Relaxed point defects in YOF (R-3m)

Each is one defect in a periodic cell, named by the atoms that it adds and removes. Nearby atoms may have rearranged, and its site needn't be the most stable one. Unless it was free, the lattice is the bulk crystal's, which may come from another functional.

One Y vacancy (F22O22Y21, net moment 1 μB), relaxed in r2SCAN:
65
Lattice="7.5934 -6.5761 0 1.8983 7.6721 6.3015 -11.3901 -17.5362 -6.3015" pbc="T T T"
F -3.755 -22.063 -5.568
Y -3.757 -19.764 -4.574
Y -5.61 -16.443 -4.628
Y -9.362 -16.395 -4.483
Y -7.596 -13.15 -4.49
O -7.515 -17.557 -4.07
O -3.717 -17.584 -4.078
O -0.055 -17.534 -3.977
O -5.714 -14.25 -4.012
O -9.508 -14.22 -3.983
O -1.916 -10.159 -2.402
O -5.642 -16.447 -2.325
O -1.904 -16.405 -2.285
O -7.596 -13.172 -2.278
O -3.819 -13.17 -2.278
O -5.738 -9.964 -2.323
O 0.03 -13.156 -2.222
Y -5.71 -14.266 -1.761
Y -0.025 -10.895 -1.753
Y -1.895 -14.223 -1.74
Y -7.648 -10.995 -1.723
Y -3.789 -10.98 -1.731
Y 3.899 -10.762 -1.658
Y -5.792 -7.859 -1.654
F 2.608 -12.464 -1.194
F -3.796 -15.34 -0.696
F -7.571 -8.834 -0.681
F -1.904 -12.144 -0.615
F -5.813 -12.029 -0.587
F -3.988 -8.864 -0.637
F 0.181 -8.857 -0.594
F 3.897 -8.711 -0.64
F 1.975 -5.464 -0.608
F -1.95 -5.274 -0.624
F 0.202 -11.173 0.523
F -3.762 -11.08 0.708
F -5.776 -7.579 0.7
F 2.005 -7.624 0.749
F 5.815 -7.63 0.736
F 0.058 -4.41 0.735
F 3.861 -4.388 0.681
F -3.986 -4.345 0.667
F -1.877 -7.66 0.835
F 1.664 -0.978 0.882
Y 5.635 -5.451 1.571
Y 0.005 -8.715 1.676
Y -1.907 -5.544 1.695
Y 3.779 -8.805 1.762
Y 1.952 -5.483 1.795
Y -0.008 -2.361 1.761
Y 3.85 -2.196 1.775
O -1.971 -3.348 2.22
O 0.05 -6.544 2.317
O 1.988 -3.309 2.262
O 3.916 -6.547 2.413
O 5.739 -3.41 2.397
O -0.129 0.061 2.53
O -0.843 0.473 3.575
O 2.128 1.197 3.944
O 3.858 -2.17 4.032
O 7.639 -2.124 3.977
Y 7.645 0.025 4.521
Y 3.791 0.027 4.581
Y 1.885 3.233 4.599
F 1.913 5.452 5.623
